Trigonal MnAlSbS from first principles

This crystal was modelled from CdAlSbS (R3m; itself a constructed crystal) by replacing Cd by Mn.

Method
The geometry is from r2SCAN (VASP, 500 eV cutoff) under symmetry constraints. Single-point runs followed with the hybrid HSE06 (VASP) and r2SCAN+SOC (VASP). Values from PBEsol (Quantum ESPRESSO) follow a separate relaxation.

Computing times, on virtual CPUs of a shared Intel Xeon server
Method | k-points | One run
r2SCAN (VASP) | 9×9×9 | not given
r2SCAN (GPAW) | 9×9×9 | 7.5 min on 8 CPUs
PBEsol (Quantum ESPRESSO) | 9×9×9 | not given
SCAN (VASP) | 9×9×9 | not given
r2SCAN+SOC (VASP) | 9×9×9 | not given
TASK (VASP) | 9×9×9 | not given
HSE06 (VASP) | 5×5×5 | not given
HSEsol (VASP) | 5×5×5 | not given
One run is the wall time to compute the 4-atom cell from scratch, at fixed geometry with those k-points, plus any analysis of its bands, orbitals and charges, which differs between methods.

The formation energy's elemental references include antiferromagnetic fcc Mn and the S8 molecule. The Fermi velocity is from interpolated bands, which at times puts it 10 to 20% too low. The density of states is a broadened average over interpolated bands, and can be 20% or more from the value at the Fermi level itself. Bulk MnAlSbS was computed with parallel spins. At its relaxed geometry under PBEsol, one antiparallel start ends about 95 meV per magnetic atom lower, so the moment, gap and stability given are not the ground state's.

Structure
Trigonal, R3m (No. 160, hexagonal axes), with a = 4.220 Å, c = 20.076 Å
Al 3a (0, 0, 0.4868)
S 3a (0, 0, 0.3715)
Mn 3a (0, 0, 0.0047)
Sb 3a (0, 0, 0.8681)

Stability
At 0 K, the machine-learned potential PET-OMat-S finds no imaginary vibration in a supercell of 16 atoms.

Properties
Property | Method and value
Band gap (eV) | r2SCAN gives 0.63, HSE06 gives 1.26, PBEsol gives 0.00, r2SCAN+SOC gives 0.44
Formation energy (eV/atom) | r2SCAN gives −0.616, PBEsol gives −0.228
Spin moment per atom (μB) | r2SCAN gives 1.25, HSE06 gives 1.25, PBEsol gives 1.24, r2SCAN+SOC gives 1.25
Volume per atom (Å³) | r2SCAN gives 25.81, PBEsol gives 24.71
Density of states at E_F (states/eV per atom) | PBEsol gives 0.19
Mean Fermi velocity (10⁵ m/s) | PBEsol gives 1.8

In r2SCAN the valence edge is mainly Sb p; the conduction edge is mainly Mn d.